Relaxed structures from a DFT study of interstitial H near the interface of amorphous HfO2 on amorphous InGaZn4O7

They can include metastable forms and reference structures, such as a clean host or a free molecule. Learned potentials proposed many of the starting structures, and made any amorphous part.

A periodic cell (Ga22HHf80In22O314Zn88, charge +1), relaxed in HSE06:
527
Lattice="11 11 0 -11 11 0 0 0 26.5684" pbc="T T T"
O -6.603 8.626 0.098
O 4.401 8.626 0.116
O -0.045 7.118 0.544
O -0.051 18.117 0.549
O 2.965 6.486 0.625
O 2.954 17.485 0.633
In 1.467 2.527 0.852
O -4.214 8.975 0.886
O 6.786 8.976 0.896
O -1.28 9.498 0.873
In 1.47 13.52 0.856
O -1.281 20.5 0.886
Zn 0.163 10.792 1.05
Zn 0.155 21.801 1.047
Zn -3.659 7.105 1.099
Zn -3.657 18.105 1.104
O -4.831 5.549 1.311
O -4.83 16.548 1.303
Zn -8.14 8.387 1.379
Zn 2.86 8.384 1.389
Zn -5.1 12.802 1.414
Zn 5.897 12.804 1.426
O 1.307 4.491 1.465
O -9.13 9.984 1.455
O 1.867 9.978 1.488
O -5.839 10.988 1.49
O 5.161 10.988 1.506
O 1.301 15.485 1.466
In -3.008 10.517 1.551
In 7.991 10.517 1.564
Zn 4.414 6.017 1.94
Zn 4.41 17.016 1.939
O -0.138 1.593 2.018
O -0.134 12.588 2.018
Zn -0.824 7.917 2.183
Zn -7.678 11.08 2.155
Zn 3.321 11.076 2.174
Zn -0.824 18.92 2.189
O -3.184 12.437 2.272
O 7.811 12.438 2.287
Zn -5.449 9.182 2.461
Zn 5.55 9.172 2.474
O -8.38 12.877 2.477
O 2.622 12.877 2.483
O -5.619 14.24 2.575
O 5.38 14.246 2.583
O -2.115 4.121 2.694
Zn -4.094 4.374 2.705
O -2.114 15.12 2.688
Zn -4.094 15.37 2.697
Ga -1.703 2.362 2.767
O -2.568 7.239 2.779
O -6.747 7.835 2.81
O 4.248 7.828 2.823
Ga -1.7 13.361 2.759
O -2.568 18.241 2.782
Zn 1.475 5.184 3.219
Zn 1.477 16.185 3.218
O 3.457 5.454 3.617
O -3.942 9.962 3.557
O 7.056 9.959 3.566
O 3.456 16.463 3.621
Zn 0.984 1.857 3.722
O 0.11 6.504 3.669
Zn 0.983 12.856 3.727
In -7.268 14.224 3.736
In 3.73 14.227 3.743
O 0.112 17.505 3.668
O -0.73 9.164 3.922
O -0.724 20.165 3.928
O -7.01 10.57 3.998
O 3.988 10.57 4.016
In -1.965 5.699 4.129
In -1.965 16.697 4.124
O 1.728 3.543 4.437
Zn -2.792 8.652 4.395
Zn 8.213 8.655 4.405
Zn -5.216 11.223 4.392
Zn 5.783 11.227 4.395
O 1.728 14.544 4.438
O -1.041 1.875 4.499
Ga 3.68 7.116 4.516
O -1.041 12.875 4.493
Ga 3.697 18.132 4.502
O -3.924 4.883 4.626
O 2.203 8.341 4.613
O -3.925 15.879 4.618
O 2.21 19.342 4.617
Zn -0.861 10.936 4.717
Zn 10.14 10.938 4.723
Ga 0.409 7.943 4.785
Ga 0.416 18.94 4.786
O -5.993 13.081 5.037
O 5.007 13.084 5.043
O -9.714 11.312 5.097
O 1.281 11.308 5.105
Ga -8.254 10.042 5.176
Ga 2.74 10.035 5.186
Zn -4.649 14.373 5.502
Zn 6.353 14.374 5.506
O -2.732 7.193 5.668
O -5.943 7.414 5.683
O 5.053 7.409 5.683
O -2.733 18.187 5.667
Zn 1.018 4.666 5.932
O -0.981 4.95 5.865
Zn 1.014 15.656 5.937
O -0.982 15.943 5.858
Zn -1.446 3.052 6.099
Zn -4.486 6.151 6.087
O -2.086 10.447 6.127
O 8.905 10.44 6.124
Zn -1.448 14.047 6.095
Zn -4.486 17.149 6.076
O 2.299 6.041 6.384
O -4.977 10.864 6.378
O 6.016 10.865 6.381
O 2.28 17.027 6.413
O 0.058 7.933 6.58
O 0.054 18.928 6.577
Ga 1.191 1.343 6.657
Ga 1.19 12.332 6.668
O -3.241 13.43 6.747
O 7.76 13.43 6.748
Zn -5.643 8.999 6.769
Zn 5.36 8.999 6.752
Zn -6.334 12.304 6.77
Zn 4.666 12.31 6.777
O 0.441 2.973 6.934
O 3.325 9.545 6.893
O -7.655 9.574 6.881
O 0.436 13.961 6.938
O -5.64 15.528 6.907
O 5.358 15.527 6.908
Ga -3.314 11.521 6.951
Ga 7.683 11.521 6.951
In -1.549 6.562 7.322
In -1.543 17.555 7.315
Zn -0.832 9.563 7.364
O 2.853 12.147 7.434
O -8.148 12.162 7.427
Zn -0.83 20.56 7.358
Zn 3.691 5.279 7.503
Zn 3.689 16.273 7.509
Zn 1.929 7.579 7.614
Zn 1.911 18.556 7.635
O 0.156 0.256 7.725
O 0.167 11.245 7.746
O -3.368 5.532 8.006
O -3.357 16.517 7.995
O 6.348 8.341 8.349
O -4.662 8.347 8.372
In -4.415 14.658 8.43
In 6.582 14.666 8.434
Ga -8.331 10.45 8.467
Ga 2.665 10.443 8.483
O -5.75 13.023 8.504
O 5.25 13.025 8.511
Zn 0.646 3.892 8.723
O -0.311 5.587 8.737
Zn 0.651 14.882 8.727
O -0.311 16.575 8.732
O -1.61 8.388 8.757
O -3.291 11.261 8.758
O 7.702 11.261 8.758
O -1.606 19.387 8.752
O 1.491 20.053 8.849
O 2.608 4.135 8.939
O 3.51 6.874 8.887
O 1.496 9.041 8.874
O 2.611 15.124 8.945
O 3.507 17.878 8.896
Zn -7.673 13.345 9.215
Zn 3.328 13.335 9.229
Ga 0.261 0.914 9.447
Zn 4.635 8.35 9.444
Zn -6.373 8.353 9.483
Ga 0.269 11.91 9.466
In -4.267 6.464 9.623
O 4.204 10.242 9.613
O -6.801 10.251 9.607
Zn -5.251 11.533 9.611
Zn 5.746 11.533 9.62
In -4.254 17.456 9.599
O -0.307 2.581 9.804
In -3.3 9.341 9.807
In 7.71 9.343 9.794
O -8.944 11.754 9.842
O -0.296 13.578 9.823
O 2.063 11.745 9.858
O -5.63 15.898 10.056
O 5.367 15.89 10.055
In -0.069 8.926 10.284
In -0.058 19.936 10.279
O -0.858 10.86 10.405
O 10.132 10.867 10.39
Zn 8.259 12.35 10.436
Zn -2.74 12.353 10.435
O -3.629 14.12 10.408
O 7.375 14.117 10.409
In 3.325 5.495 10.474
Ga -0.729 5.923 10.466
In 3.321 16.494 10.475
Ga -0.719 16.919 10.462
O 6.077 7.988 10.838
O -2.572 6.119 10.884
O -4.942 7.991 10.874
O -2.567 17.117 10.877
O 0.499 7.129 11.109
O -4.093 10.982 11.092
O 6.909 10.977 11.099
O -6.922 13.095 11.053
O 4.088 13.07 11.062
O 0.511 18.13 11.077
Zn -5.424 14.348 11.379
Zn 5.579 14.337 11.371
O -2.073 8.867 11.492
In -7.663 10.984 11.53
In 3.35 10.964 11.55
O -2.068 19.869 11.484
Zn -2.578 4.27 11.634
Zn -2.572 15.266 11.629
O -0.579 4.549 11.704
O -0.575 15.556 11.716
Zn -0.242 2.622 11.756
Zn -0.232 13.625 11.779
O -9.39 9.802 11.935
O 1.624 9.801 11.973
O 2.307 4.616 12.104
O 3.721 6.912 12.088
O 2.306 15.594 12.095
O 3.713 17.905 12.09
Zn 2.056 7.944 12.178
Zn -1.571 10.615 12.244
Zn 9.431 10.614 12.237
Zn 2.053 18.948 12.168
O -1.921 12.598 12.295
O 9.083 12.591 12.3
Zn -8.256 13.684 12.402
Zn 2.756 13.66 12.408
Zn -2.697 7.385 12.547
Ga 5.189 7.945 12.519
Zn -2.68 18.379 12.527
Ga -5.836 7.951 12.588
O -6.288 9.747 12.603
O 4.734 9.72 12.616
Zn -4.621 10.783 12.938
Zn 6.377 10.796 12.949
O 1.017 1.837 12.955
O 1.025 12.837 12.983
Zn 0.538 5.445 13.072
Zn 0.568 16.437 13.077
O -5.854 15.021 13.193
O 5.154 14.996 13.181
O -4.451 7.025 13.424
O 6.548 7.068 13.423
O 3.741 11.92 13.477
O -7.305 11.955 13.46
O -2.814 4.103 13.56
O -2.829 15.109 13.555
Zn 3.496 16.1 13.628
Zn 3.478 5.112 13.658
Zn -9.928 10.84 13.678
Zn 1.052 10.868 13.701
O 1.419 7.094 13.806
O -4.471 12.618 13.78
O 6.558 12.611 13.807
O 1.385 18.113 13.779
O -1.437 6.652 13.879
O -0.788 9.963 13.88
Ga -2.744 13.277 13.854
Ga 8.28 13.279 13.865
O -1.474 17.67 13.904
O -0.783 20.968 13.874
Zn -4.504 5.086 13.972
Zn -4.504 16.117 13.968
Zn -0.255 8.113 14.335
O -3.837 9.585 14.283
O 7.192 9.62 14.318
Zn -0.252 19.113 14.345
O 2.926 3.222 14.432
O 2.961 14.185 14.409
O -0.083 4.268 14.641
Zn -6.916 10.257 14.606
Zn 4.084 10.257 14.636
O -0.085 15.276 14.648
O -6.474 8.188 14.717
Hf -6.212 13.229 14.669
Hf 4.815 13.23 14.691
O 4.521 8.231 14.831
O -8.796 9.704 14.884
O 2.18 9.74 14.934
Hf 1.095 2.661 14.953
Hf 1.133 13.705 14.988
O -1.713 12.514 15.17
O 9.332 12.545 15.19
Hf -1.723 5.267 15.361
Hf 2.548 7.745 15.437
Hf -2.262 10.312 15.366
Hf 8.804 10.362 15.391
Hf -1.74 16.27 15.359
O 3.104 16.745 15.438
Hf 2.584 18.703 15.416
O 3.244 5.798 15.517
Hf -4.496 7.84 15.527
Hf 6.588 7.944 15.494
O -3.735 5.894 15.616
O -10.003 11.824 15.567
O 0.953 11.875 15.606
O -3.764 16.92 15.631
O -6.225 11.683 16.012
O 4.797 11.68 16.037
O 5.098 14.762 16.049
O -2.522 8.335 16.101
O -5.942 14.743 16.061
O -2.489 19.375 16.123
O -2.814 3.767 16.232
H 4.658 6.306 16.246
O 0.63 7.933 16.165
O -2.822 14.739 16.208
O 0.658 18.931 16.163
O -0.761 9.995 16.623
O -3.455 11.437 16.556
O 7.562 11.456 16.572
O -0.71 20.999 16.628
O 1.739 3.275 16.802
O 1.821 14.321 16.811
Hf -9.658 10.269 16.862
Hf 1.28 10.308 16.887
O -5.621 6.561 17.013
O 5.294 6.557 16.96
O -5.125 9.093 17.011
O -1.182 6.027 17.15
O 5.888 9.05 17.087
Hf 3.38 15.628 17.123
O -1.193 17.035 17.141
Hf 3.313 4.508 17.174
O -8.086 8.762 17.181
O 2.852 8.777 17.246
Hf -2.251 13.041 17.197
Hf 8.725 13.091 17.235
Hf -4.415 4.715 17.374
Hf -4.401 15.587 17.376
Hf -0.918 8.04 17.472
Hf -0.86 19.035 17.493
Hf -5.15 11.057 17.67
Hf 5.864 11.06 17.685
O -0.769 14.504 18.029
O -0.78 3.502 18.069
O -9.061 11.705 18.071
O 1.931 11.721 18.088
Hf -6.527 7.916 18.19
O -0.865 1.026 18.298
O 2.965 6.179 18.277
Hf 4.395 7.991 18.269
O -0.853 12.027 18.298
O -3.774 13.796 18.293
O 7.235 13.854 18.337
O 2.972 17.224 18.311
Hf 0.872 2.28 18.523
Hf 0.893 13.322 18.522
O -6.142 15.212 18.498
O 4.877 15.262 18.5
O 0.352 20.405 18.648
O -3.336 5.801 18.747
O 0.294 9.416 18.663
O -3.367 16.719 18.684
O -2.268 8.656 18.913
O -2.235 19.666 18.921
O -6.276 9.87 18.965
O 4.68 9.903 18.972
O -3.518 11.254 19.022
O 7.474 11.265 19.04
O 2.318 3.781 19.171
Hf -1.473 5.082 19.199
O -5.917 12.469 19.219
O 5.09 12.486 19.22
O 2.309 14.804 19.212
Hf -1.488 16.077 19.17
O 0.31 17.887 19.326
O 0.34 6.898 19.354
Hf -1.642 10.588 19.574
Hf 9.354 10.606 19.579
O -5.369 7.418 19.835
O 5.663 7.442 19.817
Hf 1.863 5.68 20.051
Hf -6.825 14.2 20.113
Hf 4.177 14.237 20.091
Hf 1.839 16.682 20.073
Hf -3.346 7.682 20.297
Hf 7.668 7.738 20.324
Hf -3.808 12.948 20.317
Hf 7.192 12.98 20.329
O -2.364 14.597 20.34
O -2.363 3.629 20.385
Hf 1.072 8.762 20.367
Hf 1.063 19.761 20.377
O 0.624 1.994 20.527
O 2.838 7.592 20.486
O 0.611 13.002 20.522
O -8.612 10.3 20.573
O 2.391 10.313 20.573
Hf -6.655 10.95 20.558
Hf 4.341 10.995 20.575
O 2.754 18.567 20.61
O -0.052 4.675 20.713
O -0.081 15.681 20.708
O -2.028 12.099 20.849
O 8.975 12.122 20.846
O -2.007 6.401 20.913
O -2.04 17.393 20.887
O -0.121 10.335 21.058
O -5.105 14.4 21.095
O 5.887 14.415 21.108
O -0.133 21.335 21.058
O 3.555 4.974 21.163
O -7.679 12.646 21.192
O 3.314 12.675 21.183
O 3.559 15.996 21.181
O -2.645 9.499 21.285
O 8.348 9.519 21.289
O -4.853 11.505 21.435
O 6.144 11.529 21.449
Hf -0.999 2.73 21.578
Hf -1.016 13.724 21.572
Hf -6.316 7.378 21.668
Hf 4.698 7.405 21.663
Hf -9.432 11.697 21.844
Hf 1.563 11.712 21.839
O -6.293 9.433 21.896
O 4.712 9.455 21.891
O -0.048 7.996 22.07
O -0.067 18.982 22.067
O -4.294 7.976 22.155
O 6.703 7.998 22.171
O 1.422 5.987 22.269
O 1.388 16.945 22.297
Hf -0.764 5.893 22.438
Hf -0.786 16.889 22.429
O -5.27 5.882 22.643
O 5.721 5.887 22.62
O -3.15 13.538 22.645
Hf -4.409 10.028 22.72
Hf 6.576 10.059 22.745
O 7.848 13.536 22.662
Hf -1.123 9.863 22.847
O -0.163 1.167 22.943
O -0.168 12.158 22.943
Hf -4.46 15.079 22.949
Hf -1.116 20.867 22.864
O 1.749 3.298 22.989
O -9.398 9.727 23.013
O 1.641 9.727 23.01
O 1.73 14.276 22.982
Hf 6.538 15.073 22.965
Hf 2.972 4.717 23.128
Hf 2.953 15.697 23.135
O -0.694 3.954 23.185
O -0.713 14.951 23.179
O 3.549 7.296 23.33
O 3.545 18.271 23.348
O -2.725 5.497 23.411
O -2.737 16.508 23.396
Hf 1.514 7.721 23.483
O -2.724 10.893 23.547
Hf 1.515 18.706 23.466
O 8.281 10.898 23.554
O -6.378 14.496 23.617
O 4.615 14.491 23.628
O -2.181 8.286 23.797
O -8.66 12.006 23.783
O 2.35 12.007 23.779
O -2.182 19.293 23.801
Hf -3.889 7.074 24.094
Hf -3.889 18.082 24.099
O -5.273 11.594 24.223
O 5.732 11.587 24.23
Hf 0.552 2.481 24.489
O -0.053 6.719 24.471
O -4.95 8.888 24.488
O 6.033 8.887 24.501
Hf 0.539 13.472 24.49
O -0.055 17.726 24.473
Hf -3.251 12.513 24.638
O -0.208 9.653 24.727
Hf 7.761 12.52 24.652
O 2.449 5.712 24.838
Hf -6.946 12.899 24.842
O -0.226 20.674 24.751
Zn -1.854 4.155 24.878
Hf 4.051 12.899 24.854
O -3.815 14.592 24.936
Zn -1.86 15.145 24.877
O 2.444 16.688 24.851
Hf -9.165 10.441 25.007
Hf 1.842 10.445 24.997
O 7.185 14.588 24.953
O -1.455 2.117 25.093
O -1.465 13.108 25.089
O -5.407 6.122 25.247
O 5.592 6.121 25.234
O 2.157 8.428 25.285
O 2.144 19.418 25.272
Hf -7.094 7.167 25.45
Hf 3.916 7.185 25.446
O 2.406 2.912 25.607
Hf -1.157 8.097 25.645
O 2.398 13.905 25.607
Hf -1.155 19.099 25.649
O -0.004 4.114 25.732
O -7.335 11.036 25.734
O 3.666 11.036 25.745
O -0.014 15.11 25.729
O -2.806 6.982 25.903
O -2.81 17.988 25.904
O 0.815 0.896 26.046
Hf -5.439 10.195 26.041
O 0.811 11.887 26.043
Hf 5.562 10.197 26.06
Zn -5.086 15.408 26.244
O -3.708 11.387 26.293
O 7.293 11.39 26.304
O -5.87 13.604 26.349
Zn 5.914 15.407 26.253
Hf 1.098 5.648 26.396
O 5.125 13.603 26.362
Hf 1.087 16.643 26.399
